Relaxed surfaces of BaAs (P-62m)

Miller indices refer to the conventional cell with roughly a = 8.7 Å, c = 6.5 Å. A slab's termination, or an adsorbate's site, needn't be the most stable one. Unless it was free, the lattice is the bulk crystal's, which may come from another functional.

A (11-20) slab (18 As and 18 Ba atoms), relaxed in r2SCAN with the first 12 atoms held:
36
Lattice="6.5773 0 0 0 15.1617 0 0 0 27.8029" pbc="T T F"
Ba 0 7.581 12.277
Ba 0 2.329 12.619
Ba 0 12.833 12.619
As 2.048 0 13.964
As 4.529 0 13.964
As 1.277 5.054 13.964
As 5.3 5.054 13.964
As 1.277 10.108 13.964
As 5.3 10.108 13.964
Ba 3.289 7.581 15.217
Ba 3.289 2.705 15.526
Ba 3.289 12.456 15.526
Ba 0 0 8.108
Ba 0 5.22 8.384
Ba 0 9.941 8.384
As 2.036 7.581 9.531
As 4.541 7.581 9.531
As 1.276 2.525 9.585
As 5.301 2.525 9.585
As 1.276 12.636 9.585
As 5.301 12.636 9.585
Ba 3.289 0 10.847
Ba 3.289 4.87 11.141
Ba 3.289 10.292 11.141
Ba 0 0 16.656
Ba 0 5.265 16.996
Ba 0 9.897 16.996
As 2.042 7.581 18.318
As 4.536 7.581 18.318
As 1.275 2.523 18.415
As 5.302 2.523 18.415
As 1.275 12.639 18.415
As 5.302 12.639 18.415
Ba 3.289 0 19.38
Ba 3.289 4.875 19.602
Ba 3.289 10.287 19.602

A (10-10) slab (12 As and 12 Ba atoms), relaxed in r2SCAN:
24
Lattice="6.5773 0 0 0 8.7536 0 0 0 28.7915" pbc="T T F"
Ba 3.289 2.395 8.014
As 1.249 0.025 8.313
As 5.329 0.025 8.313
Ba 0 5.925 8.264
As 2.046 4.378 10.423
As 4.532 4.378 10.423
Ba 3.289 7.514 10.657
Ba 0 1.724 10.774
Ba 0 5.773 12.841
Ba 3.289 2.853 13.233
As 1.28 0.012 13.275
As 5.297 0.012 13.275
As 1.28 4.388 15.516
As 5.297 4.388 15.516
Ba 3.289 7.23 15.558
Ba 0 1.396 15.95
Ba 0 6.1 18.018
Ba 3.289 3.137 18.135
As 2.046 0.002 18.368
As 4.532 0.002 18.368
Ba 0 1.548 20.528
As 1.249 4.402 20.478
As 5.329 4.402 20.478
Ba 3.289 6.771 20.778

A (11-20) slab (36 As and 36 Ba atoms), relaxed in r2SCAN with the first 30 atoms held:
72
Lattice="13.1546 0 0 0 15.1617 0 0 0 28.9304" pbc="T T F"
Ba 0 7.581 12.277
Ba 6.577 7.581 12.277
Ba 0 2.329 12.619
Ba 6.577 2.329 12.619
Ba 0 12.833 12.619
Ba 6.577 12.833 12.619
As 2.048 0 13.964
As 4.529 0 13.964
As 8.626 0 13.964
As 11.106 0 13.964
As 1.277 5.054 13.964
As 5.3 5.054 13.964
As 7.855 5.054 13.964
As 11.877 5.054 13.964
As 1.277 10.108 13.964
As 5.3 10.108 13.964
As 7.855 10.108 13.964
As 11.877 10.108 13.964
Ba 3.289 7.581 15.217
Ba 9.866 7.581 15.217
Ba 3.289 2.705 15.526
Ba 9.866 2.705 15.526
Ba 3.289 12.456 15.526
Ba 9.866 12.456 15.526
Ba 0 0 16.654
Ba 6.577 0 16.654
Ba 0 5.252 16.996
Ba 6.577 5.252 16.996
Ba 0 9.91 16.996
Ba 6.577 9.91 16.996
Ba 0 0 8.102
Ba 6.577 5.274 8.255
Ba 6.577 9.888 8.255
Ba 0 5.202 8.355
Ba 0 9.959 8.355
As 2.026 7.581 9.496
As 4.531 7.581 9.545
As 8.624 7.581 9.545
As 11.128 7.581 9.496
As 1.275 2.518 9.598
As 11.88 2.518 9.598
As 1.275 12.643 9.598
As 11.88 12.643 9.598
As 5.361 2.703 9.651
As 7.793 2.703 9.651
As 5.361 12.459 9.651
As 7.793 12.459 9.651
Ba 3.442 0 10.705
Ba 9.713 0 10.705
Ba 3.296 4.878 11.101
Ba 9.859 4.878 11.101
Ba 3.296 10.284 11.101
Ba 9.859 10.284 11.101
As 1.271 2.512 18.427
As 5.3 2.531 18.424
As 7.854 2.531 18.424
As 11.884 2.512 18.427
As 2.1 7.581 18.388
As 4.582 7.581 18.426
As 8.573 7.581 18.426
As 11.055 7.581 18.388
As 1.271 12.65 18.427
As 5.3 12.63 18.424
As 7.854 12.63 18.424
As 11.884 12.65 18.427
Ba 3.312 0 19.403
Ba 9.843 0 19.403
Ba 3.24 4.775 19.698
Ba 9.914 4.775 19.698
Ba 3.24 10.387 19.698
Ba 9.914 10.387 19.698
Ba 6.577 7.581 20.898

A (10-11) slab (36 As and 36 Ba atoms), relaxed in r2SCAN with the first 34 atoms held:
72
Lattice="10.9493 0 0 3.951 16.0476 0 0 0 30.7041" pbc="T T F"
Ba 8.177 6.637 12.157
As 4.718 6.833 12.177
Ba 4.678 14.661 12.157
As 12.168 14.856 12.177
Ba 12.476 7.282 12.868
Ba 8.977 15.305 12.868
Ba 8.424 1.97 13.579
As 10.634 4.637 13.559
Ba 4.925 9.993 13.579
As 7.135 12.661 13.559
Ba 1.801 2.252 14.394
As 5.181 2.26 14.415
Ba 9.251 10.276 14.394
As 12.632 10.283 14.415
As 7.135 7.886 15.215
As 14.585 15.91 15.215
Ba 4.678 5.448 15.352
Ba 12.128 13.472 15.352
As 12.168 5.307 15.489
As 8.669 13.33 15.489
As 6.672 2.909 16.289
Ba 8.977 5.382 16.31
As 3.172 10.933 16.289
Ba 5.478 13.406 16.31
Ba 4.678 0.336 17.125
As 1.219 0.532 17.145
Ba 12.128 8.36 17.125
As 8.669 8.556 17.145
Ba 8.977 0.981 17.836
Ba 5.478 9.005 17.836
Ba 1.426 3.693 18.547
As 3.636 6.36 18.527
Ba 8.876 11.716 18.547
As 11.086 14.384 18.527
Ba 4.266 13.493 8.097
As 3.244 10.648 8.683
Ba 4.644 0.454 8.754
Ba 11.858 8.349 8.836
As 6.723 2.769 8.862
As 1.342 0.25 9.3
Ba 5.405 8.323 9.35
Ba 8.823 0.604 9.516
As 8.702 8.654 9.531
As 10.66 14.221 10.199
As 3.089 6.192 10.274
Ba 11.641 3.661 10.431
As 4.81 11.546 10.452
Ba 8.221 11.716 10.478
As 8.329 3.588 10.614
As 2.641 1.146 11.255
Ba 5.006 3.711 11.317
Ba 12.489 11.712 11.293
As 10.207 9.27 11.407
As 9.083 3.985 19.287
Ba 5.702 4.015 19.363
Ba 13.248 12.034 19.38
As 5.714 12.061 19.459
As 3.573 1.52 20.084
Ba 8.648 7.103 20.216
As 11.079 9.554 20.233
Ba 5.218 15.224 20.308
As 5.186 7.118 20.429
As 12.598 15.033 20.522
As 10.542 4.662 21.176
Ba 9.399 15.255 21.215
Ba 2.054 6.84 21.352
As 7.278 12.485 21.382
As 5.239 2.19 21.869
Ba 8.426 2.264 21.917
Ba 5.072 10.056 21.903
As 12.829 10.029 21.973
Ba 10.213 11.556 22.455

A (10-12) slab (24 As and 24 Ba atoms), relaxed in r2SCAN with the first 20 atoms held:
48
Lattice="8.7536 0 0 0 16.5269 0 0 0 28.1663" pbc="T T F"
As 4.377 13.005 11.957
Ba 5.939 15.98 12.018
Ba 7.409 7.372 12.168
As 0 10.38 12.255
As 4.377 2.409 12.928
Ba 2.689 5.235 13.094
Ba 1.253 13.499 13.094
As 4.377 8.062 13.261
As 0 0.09 13.934
Ba 7.409 3.098 14.021
Ba 5.939 11.017 14.171
As 4.377 13.992 14.232
As 0 6.05 14.974
Ba 1.562 9.026 15.035
Ba 3.032 0.417 15.185
As 4.377 3.425 15.272
As 0 11.981 15.945
Ba 5.63 6.544 16.111
Ba 7.066 14.807 16.111
As 0 1.107 16.278
Ba 7.43 0.567 8.046
As 0.059 14.245 8.066
As 8.718 3.517 8.965
Ba 3.056 14.575 9.093
Ba 1.406 6.411 9.172
As 4.549 0.802 9.37
As 0.102 9.309 9.993
Ba 7.344 12.162 9.952
Ba 5.624 3.818 10.146
As 0.083 15.125 10.382
As 4.31 7.01 10.92
Ba 1.716 1.537 11.027
Ba 3.06 10.009 11.031
As 8.733 4.43 11.257
As 4.439 9.616 16.893
Ba 1.59 4.139 17.114
Ba 2.973 12.555 17.059
As 0.075 7.092 17.232
As 4.325 15.503 17.845
Ba 5.591 2.169 18.16
Ba 7.449 9.948 18.203
As 8.681 13.003 18.297
As 4.234 5.033 18.6
Ba 1.389 15.962 19.001
Ba 2.888 7.782 19.128
As 4.466 10.615 19.196
Ba 5.766 13.516 19.984
As 4.372 16.386 20.15

A (11-21) slab (18 As and 18 Ba atoms), relaxed in r2SCAN with the first 15 atoms held:
36
Lattice="10.9493 0 0 0.4519 10.9399 0 0 0 26.3042" pbc="T T F"
As 8.217 0.881 11.117
As 1.219 8.174 11.117
As 5.181 4.972 11.544
Ba 2.876 2.76 12.648
As 6.672 6.402 12.918
Ba 10.052 6.418 12.933
Ba 6.827 9.779 12.933
As 10.634 3.199 13.345
As 3.636 10.493 13.345
Ba 11.126 10.676 13.274
Ba 7.175 3.136 13.531
Ba 3.429 7.04 13.531
As 4.718 1.025 14.76
As 1.219 4.672 14.76
As 9.132 8.763 15.188
As 1.121 1.076 8.486
Ba 10.342 9.924 8.98
Ba 5.961 2.477 9.295
As 2.78 2.668 9.285
Ba 2.721 5.854 9.295
As 10.597 6.707 9.715
As 7.139 10.311 9.715
Ba 7.293 6.998 9.806
Ba 10.44 3.23 10.039
Ba 3.658 10.298 10.039
Ba 6.869 6.591 16.315
Ba 10.313 2.55 16.529
Ba 2.974 10.199 16.529
As 10.606 10.177 16.576
Ba 3.943 3.783 16.802
As 7.139 3.242 16.884
As 3.534 6.999 16.884
Ba 11.071 6.916 17.185
Ba 7.367 10.776 17.185
As 8.735 4.727 18.027
As 5.084 8.532 18.027
